Relaxed crystal structures

ErScO3 (Pnma), relaxed in HSE06:
{"group": "Pnma", "cell": {"a": 5.661, "b": 7.899, "c": 5.369}, "sites": [["Er", "4c", 0.0627, 0.25, 0.4781], ["Sc", "4a", 0, 0, 0], ["O", "4c", 0.439, 0.25, 0.6345], ["O", "8d", 0.1936, 0.5708, 0.6909]]}

Ca3Sc2O6 (R-3c), relaxed in HSE06:
{"group": "R-3c", "cell": {"a": 9.403, "c": 11.023}, "sites": [["Ca", "18e", 0.3572, 0, 0.25], ["Sc", "6a", 0, 0, 0.25], ["Sc", "6b", 0, 0, 0], ["O", "36f", 0.1785, 0.0197, 0.1194]]}

Sr3Sc2O6 (R-3c), relaxed in HSE06:
{"group": "R-3c", "cell": {"a": 9.835, "c": 11.216}, "sites": [["Sr", "18e", 0.3605, 0, 0.25], ["Sc", "6a", 0, 0, 0.25], ["Sc", "6b", 0, 0, 0], ["O", "36f", 0.1712, 0.019, 0.1198]]}

CsScO2 (Cmce), relaxed in HSE06:
{"group": "Cmce", "cell": {"a": 6.382, "b": 13.55, "c": 8.356}, "sites": [["Cs", "8f", 0, 0.3286, 0.0783], ["Sc", "8f", 0, 0.059, 0.1433], ["O", "8e", 0.25, 0.1117, 0.25], ["O", "8f", 0, 0.085, 0.91]]}

Ba3Sc4O9 (P63/m), relaxed in HSE06:
{"group": "P6_3/m", "cell": {"a": 5.776, "c": 32.208}, "sites": [["Ba", "2b", 0, 0, 0], ["Ba", "2a", 0, 0, 0.25], ["Ba", "4f", "1/3", "2/3", 0.189], ["Ba", "4f", "1/3", "2/3", 0.0669], ["Sc", "4e", 0, 0, 0.1241], ["Sc", "4f", "2/3", "1/3", 0.2075], ["Sc", "4f", "2/3", "1/3", 0.1225], ["Sc", "4f", "2/3", "1/3", 0.0361], ["O", "6g", 0.5, 0, 0], ["O", "6h", 0.4818, 0.4609, 0.25], ["O", "12i", 0.3422, 0.1282, 0.1651], ["O", "12i", 0.859, 0.6584, 0.0821]]}

Ba3Sc4O9 (P63/m), relaxed in r2SCAN:
{"group": "P6_3/m", "cell": {"a": 5.782, "c": 32.23}, "sites": [["Ba", "2b", 0, 0, 0], ["Ba", "2a", 0, 0, 0.25], ["Ba", "4f", "1/3", "2/3", 0.1886], ["Ba", "4f", "1/3", "2/3", 0.0671], ["Sc", "4e", 0, 0, 0.1241], ["Sc", "4f", "2/3", "1/3", 0.2077], ["Sc", "4f", "2/3", "1/3", 0.1225], ["Sc", "4f", "2/3", "1/3", 0.0361], ["O", "6g", 0.5, 0, 0], ["O", "6h", 0.4874, 0.4684, 0.25], ["O", "12i", 0.3411, 0.1351, 0.1653], ["O", "12i", 0.8535, 0.6591, 0.0819]]}

Ba3Sc4O9 (P-31c), relaxed in HSE06:
{"group": "P-31c", "cell": {"a": 5.759, "c": 15.966}, "sites": [["Ba", "2b", 0, 0, 0], ["Ba", "4f", "1/3", "2/3", 0.1322], ["Sc", "2a", 0, 0, 0.25], ["Sc", "2d", "2/3", "1/3", 0.25], ["Sc", "4f", "2/3", "1/3", 0.0745], ["O", "6g", 0.5, 0, 0], ["O", "12i", 0.8446, 0.6587, 0.1656]]}

Sr3Sc2O6 (Cmce), relaxed in HSE06:
{"group": "Cmce", "cell": {"a": 5.733, "b": 20.013, "c": 5.754}, "sites": [["Sr", "4b", 0.5, 0, 0], ["Sr", "8f", 0, 0.3182, 0.0094], ["Sc", "8f", 0, 0.1021, 0.9968], ["O", "8e", 0.25, 0.0887, 0.25], ["O", "8e", 0.25, 0.0779, 0.75], ["O", "8f", 0, 0.1988, 0.9588]]}

Sr3Sc2O6 (Cmcm), relaxed in HSE06:
{"group": "Cmcm", "cell": {"a": 20.049, "b": 5.741, "c": 5.73}, "sites": [["Sr", "4c", 0, 0.249, 0.25], ["Sr", "8g", 0.1816, 0.2404, 0.25], ["Sc", "8g", 0.1019, 0.751, 0.25], ["O", "8e", 0.0812, 0, 0], ["O", "8e", 0.4154, 0, 0], ["O", "8g", 0.1988, 0.7731, 0.25]]}
